Relaxed structures: R-3m KPrS2(10-14) on F-43m InP(110)

2 cells of KPrS2(10-14) on 3 of InP(110), with [1-210] along [1-10]; the film is strained by +0.7% and −1.1% in the plane and +0.3% along its normal. The learned potential PET-MAD placed the film on the substrate, for up to three pairs of terminations. DFT then relaxed up to 6 Å on each side of the interface, with the rest of the substrate held and the rest of the film rigid, and the same atoms of each slab alone.

The strained slab of R-3m KPrS2(10-14) alone (12 K, 12 Pr and 24 S atoms), relaxed in r2SCAN+rVV10:
48
Lattice="4.162 0 0 0 17.658 0 0 0 28.8" pbc="T T F"
K 2.083 0.576 6.69
S 0.001 6.935 6.682
K 2.083 9.403 6.689
S 0.001 15.764 6.682
S 0.001 3.069 6.954
Pr 2.082 5.087 6.987
S 0.002 11.898 6.954
Pr 2.082 13.916 6.987
S 2.082 4.914 9.742
S 2.082 13.743 9.742
Pr 0.001 2.898 9.814
K 0 7.367 9.841
Pr 0.002 11.727 9.814
K 0.002 16.196 9.84
S 2.082 0.944 9.979
S 2.082 9.773 9.979
S 0.003 2.895 12.709
S 0.003 11.724 12.709
Pr 2.082 0.883 12.874
K 2.082 5.296 12.873
Pr 2.082 9.712 12.874
K 2.082 14.125 12.873
S 4.16 7.696 13.039
S 4.16 16.525 13.039
S 2.084 0.862 15.753
S 2.084 9.691 15.753
K 0.001 3.263 15.917
Pr 0.001 7.679 15.917
K 0.001 12.092 15.917
Pr 0.001 16.508 15.917
S 2.079 5.663 16.083
S 2.079 14.492 16.083
S 4.162 7.587 18.832
S 4.162 16.416 18.832
K 2.08 1.164 18.982
Pr 2.081 5.607 19.001
K 2.08 9.993 18.982
Pr 2.081 14.436 19.001
S 4.159 3.582 19.103
S 4.159 12.411 19.103
Pr 4.162 3.409 21.916
S 2.083 5.442 21.873
Pr 4.162 12.238 21.916
S 2.083 14.271 21.873
K 0.003 7.937 22.087
K 0.003 16.767 22.087
S 2.08 1.551 22.159
S 2.08 10.38 22.159
